Relaxed surfaces of AlAsS4 (P-42c)

Miller indices refer to the conventional cell with roughly a = 5.8 Å, c = 9.3 Å. A slab's termination, or an adsorbate's site, needn't be the most stable one. Unless it was free, the lattice is the bulk crystal's, which may come from another functional.

A (001) slab (4 Al, 4 As and 16 S atoms), relaxed in r2SCAN:
24
Lattice="5.8888 0 0 0 5.8888 0 0 0 30.0729" pbc="T T F"
S 4.724 1.528 6.972
S 1.165 4.361 6.972
As 0 2.944 8.146
Al 0 0 8.182
S 1.192 1.551 9.34
S 4.697 4.337 9.34
S 4.351 1.184 11.554
S 1.538 4.705 11.554
Al 0 0 12.737
As 2.944 0 12.736
S 1.539 1.184 13.919
S 4.35 4.705 13.919
S 4.705 1.539 16.154
S 1.184 4.35 16.154
Al 0 0 17.336
As 0 2.944 17.337
S 1.184 1.538 18.519
S 4.705 4.351 18.519
S 4.337 1.192 20.733
S 1.551 4.697 20.733
Al 0 0 21.891
As 2.944 0 21.927
S 1.528 1.165 23.101
S 4.361 4.724 23.101
